Relaxed structures from a DFT study of the gas-phase abstraction Pt(CH3)2(cod) + Cl → Pt(cyclo[CH2CH2CHCHCH2CHCHCH])(CH3)2 + HCl; cod: 1,5-cyclooctadiene

They can include metastable forms and fragments. Learned potentials proposed many of the starting structures.

The reactants' complex (10 C, 1 Cl, 18 H and 1 Pt atoms, doublet), relaxed in ωB97X-D3(BJ):
30
pbc="F F F"
Pt 0.042 0.645 -0.809
C 1.351 0.967 -2.353
H 2.389 0.868 -1.999
H 1.225 1.968 -2.785
H 1.156 0.207 -3.13
C -1.331 1.687 -1.913
H -1.544 1.117 -2.833
H -2.269 1.818 -1.35
H -0.943 2.678 -2.183
C -1.58 -0.501 0.351
H -2.424 -0.407 -0.34
C -1.253 0.602 1.106
H -1.846 1.511 0.968
C -0.309 0.624 2.286
H -0.857 0.311 3.193
H -0.012 1.67 2.434
C 0.964 -0.235 2.127
H 0.786 -1.263 2.474
H 1.735 0.178 2.795
C 1.544 -0.287 0.724
H 2.424 0.335 0.54
C 1.224 -1.226 -0.228
H 1.909 -1.334 -1.076
C 0.181 -2.319 -0.104
H 0.634 -3.206 0.375
H -0.089 -2.632 -1.125
C -1.1 -1.914 0.649
H -0.963 -2.024 1.734
H -1.902 -2.617 0.376
Cl 0.856 2.78 0.095
